Relaxed structures: P42/mnm MgSb2O6(001) on P42/mnm MgF2(100)

2 cells of MgSb2O6(001) on 3 of MgF2(100), with [100] along [010]; the film is strained by −1.4% and −2.4% in the plane and +1.4% along its normal. The learned potential PET-MAD placed the film on the substrate, for up to three pairs of terminations. DFT then relaxed up to 6 Å on each side of the interface, with the rest of the substrate held and the rest of the film rigid, and the same atoms of each slab alone.

The interface (48 F, 32 Mg, 48 O and 16 Sb atoms), relaxed in r2SCAN+rVV10:
144
Lattice="0 4.5863 0 -9.08 0 0 0 0 50.4" pbc="T T F"
F -6.054 1.638 6.727
F -3.028 1.638 6.727
F -0.001 1.638 6.727
Mg -7.567 2.237 7.709
Mg -4.541 2.237 7.709
Mg -1.514 2.237 7.709
F -6.054 3.308 8.556
F -3.027 3.308 8.556
F 0 3.308 8.556
F -7.567 0.953 9.169
F -4.541 0.953 9.169
F -1.514 0.953 9.169
Mg -6.054 0.003 10.047
Mg -3.027 0.003 10.047
Mg -0.001 0.003 10.047
F -7.567 3.659 10.935
F -4.54 3.659 10.935
F -1.514 3.659 10.935
F -6.053 1.375 11.456
F -3.027 1.375 11.456
F 0 1.375 11.456
Mg -7.567 2.293 12.357
Mg -4.54 2.293 12.357
Mg -1.513 2.293 12.357
F -6.053 3.198 13.261
F -3.027 3.198 13.261
F 0 3.198 13.261
F -7.567 0.905 13.745
F -4.54 0.905 13.745
F -1.513 0.905 13.745
Mg -6.053 0 14.65
Mg -3.027 0 14.65
Mg 0 0 14.65
F -7.567 3.682 15.554
F -4.54 3.682 15.554
F -1.513 3.682 15.554
F -6.053 1.388 16.038
F -3.027 1.388 16.038
F 0 1.388 16.038
Mg -7.567 2.293 16.943
Mg -4.54 2.293 16.943
Mg -1.513 2.293 16.943
F -6.053 3.198 17.848
F -3.027 3.198 17.848
F 0 3.198 17.848
F -7.567 0.905 18.331
F -4.54 0.905 18.331
F -1.513 0.905 18.331
Mg -6.053 0 19.236
Mg -3.027 0 19.236
Mg 0 0 19.236
F -7.566 3.638 20.136
F -4.557 3.635 20.077
F -1.5 3.632 20.061
F -9.071 1.337 20.689
F -6.06 1.341 20.717
F -3.047 1.316 20.737
Mg -1.507 2.326 21.506
Mg -7.569 2.269 21.612
Mg -4.563 2.355 21.553
F -3.005 3.409 22.182
F -6.065 3.308 22.409
F -0.018 3.272 22.366
F -4.665 1.024 23.103
F -1.417 1.071 23.055
F -7.641 0.917 23.205
Mg -3.005 0.181 23.7
Mg -0.135 4.401 23.941
Mg -6.059 4.55 24.044
F -4.27 3.33 24.248
F -7.542 3.272 24.41
F -1.801 3.532 24.491
O -3.103 1.158 25.57
O -6.803 1.3 26.008
O -0.047 4.175 26.069
Sb -3.99 2.682 26.188
O -5.529 3.812 26.165
Sb -7.887 2.784 26.375
Mg -1.308 0.269 27.546
O -2.849 3.509 27.588
Mg -5.998 0.403 27.728
O -0.013 1.842 27.717
O -4.626 1.762 27.825
O -7.258 3.538 28.028
O -2.309 1.249 29.293
Sb -3.69 2.64 29.3
O -0.562 4.038 29.344
O -6.915 1.23 29.402
Sb -8.29 2.619 29.392
O -5.011 4.076 29.367
O -4.599 1.747 30.824
O -2.794 3.519 30.825
Sb -5.971 0.34 30.879
Sb -1.463 0.345 30.867
O -0.11 1.743 30.878
O -7.353 3.531 30.87
O -6.863 1.217 32.44
O -2.323 1.217 32.44
Mg -8.254 2.638 32.441
Mg -3.714 2.638 32.441
O -5.106 4.059 32.441
O -0.566 4.059 32.441
Sb -5.985 0.345 34.002
Sb -1.445 0.345 34.002
O -4.613 1.741 34.048
O -0.073 1.741 34.048
O -7.356 3.535 34.048
O -2.816 3.535 34.048
O -6.883 1.24 35.524
O -2.343 1.24 35.524
O -5.086 4.036 35.525
O -0.546 4.036 35.525
Sb -8.255 2.638 35.571
Sb -3.715 2.638 35.571
Mg -5.985 0.345 37.131
Mg -1.445 0.345 37.131
O -4.595 1.763 37.131
O -0.055 1.763 37.131
O -7.375 3.515 37.131
O -2.835 3.515 37.131
O -6.885 1.244 38.714
O -2.345 1.244 38.714
Sb -8.255 2.638 38.707
Sb -3.715 2.638 38.707
O -5.082 4.035 38.714
O -0.542 4.035 38.714
Sb -5.984 0.344 40.211
Sb -1.444 0.344 40.211
O -4.614 1.742 40.235
O -0.074 1.742 40.235
O -7.357 3.534 40.235
O -2.817 3.534 40.235
O -6.888 1.244 41.755
O -2.348 1.244 41.755
O -5.082 4.032 41.756
O -0.542 4.032 41.756
Mg -8.255 2.638 42.05
Mg -3.715 2.638 42.05
Sb -5.985 0.345 43.244
Sb -1.445 0.345 43.244
O -4.712 1.624 43.689
O -0.172 1.624 43.689
O -7.254 3.65 43.69
O -2.714 3.65 43.69

The strained slab of P42/mnm MgSb2O6(001) alone (8 Mg, 48 O and 16 Sb atoms), relaxed in r2SCAN+rVV10:
72
Lattice="0 4.5863 0 -9.08 0 0 0 0 32" pbc="T T F"
O -7.005 1.371 7.099
O -2.466 1.371 7.099
O -4.992 3.918 7.099
O -0.452 3.918 7.099
Sb -8.269 2.645 7.548
Sb -3.729 2.645 7.547
Mg -5.998 0.352 8.754
Mg -1.459 0.352 8.754
O -4.628 1.748 9.031
O -0.089 1.748 9.031
O -7.369 3.542 9.031
O -2.829 3.542 9.031
O -6.9 1.249 10.56
O -2.36 1.249 10.56
Sb -8.269 2.645 10.584
Sb -3.729 2.645 10.584
O -5.097 4.041 10.56
O -0.557 4.041 10.56
Sb -5.999 0.352 12.083
Sb -1.459 0.352 12.083
O -4.633 1.746 12.071
O -0.093 1.746 12.071
O -7.365 3.545 12.071
O -2.825 3.545 12.071
O -6.878 1.224 13.655
O -2.338 1.224 13.655
Mg -8.269 2.646 13.655
Mg -3.729 2.646 13.655
O -5.12 4.067 13.656
O -0.581 4.067 13.656
Sb -5.999 0.353 15.216
Sb -1.459 0.353 15.216
O -4.628 1.749 15.263
O -0.088 1.749 15.263
O -7.371 3.543 15.263
O -2.831 3.543 15.263
O -6.898 1.248 16.738
O -2.358 1.248 16.738
O -5.101 4.044 16.739
O -0.561 4.044 16.739
Sb -8.269 2.646 16.785
Sb -3.729 2.646 16.785
Mg -6 0.353 18.345
Mg -1.46 0.353 18.345
O -4.609 1.77 18.345
O -0.07 1.77 18.345
O -7.39 3.522 18.346
O -2.85 3.522 18.346
O -6.899 1.252 19.929
O -2.36 1.252 19.929
Sb -8.269 2.646 19.921
Sb -3.729 2.646 19.921
O -5.097 4.042 19.928
O -0.557 4.042 19.928
Sb -5.999 0.351 21.425
Sb -1.459 0.351 21.425
O -4.629 1.75 21.449
O -0.089 1.75 21.449
O -7.372 3.542 21.45
O -2.832 3.542 21.45
O -6.903 1.252 22.97
O -2.363 1.252 22.97
O -5.097 4.04 22.97
O -0.557 4.04 22.97
Mg -8.27 2.645 23.265
Mg -3.73 2.645 23.265
Sb -5.999 0.353 24.459
Sb -1.459 0.353 24.459
O -4.727 1.631 24.903
O -0.187 1.631 24.903
O -7.268 3.658 24.905
O -2.728 3.658 24.905
